Relaxed crystal structures

WMoB4 (P-6m2), relaxed in r2SCAN:
{"group": "P-6m2", "cell": {"a": 2.924, "c": 7.725}, "sites": [["W", "1c", "1/3", "2/3", 0], ["Mo", "1f", "2/3", "1/3", 0.5], ["B", "2h", "1/3", "2/3", 0.291], ["B", "2i", "2/3", "1/3", 0.2102]]}

Si8BAs (I-4), relaxed in r2SCAN:
{"group": "I-4", "cell": {"a": 8.364, "c": 5.298}, "sites": [["B", "2a", 0, 0, 0], ["As", "2c", 0, 0.5, 0.25], ["Si", "8g", 0.1798, 0.0894, 0.2179], ["Si", "8g", 0.3953, 0.2109, 0.0069]]}

Si8BSb (I-4), relaxed in r2SCAN:
{"group": "I-4", "cell": {"a": 8.492, "c": 5.385}, "sites": [["B", "2a", 0, 0, 0], ["Sb", "2c", 0, 0.5, 0.25], ["Si", "8g", 0.1764, 0.0894, 0.219], ["Si", "8g", 0.389, 0.2208, 0.0233]]}

Si8BAs (P1), relaxed in r2SCAN:
{"group": "P1", "cell": {"a": 6.494, "b": 6.484, "c": 5.302, "alpha": 65.86, "beta": 65.8, "gamma": 80.41}, "sites": [["B", "1a", 0, 0, 0], ["As", "1a", 0.2785, 0.9056, 0.1344], ["Si", "1a", 0.7326, 0.0908, 0.3116], ["Si", "1a", 0.9111, 0.7283, 0.9644], ["Si", "1a", 0.0918, 0.2684, 0.5984], ["Si", "1a", 0.6153, 0.8033, 0.7909], ["Si", "1a", 0.401, 0.1966, 0.2111], ["Si", "1a", 0.8112, 0.3937, 0.3961], ["Si", "1a", 0.1908, 0.5967, 0.6117], ["Si", "1a", 0.5037, 0.4982, 0.7483]]}
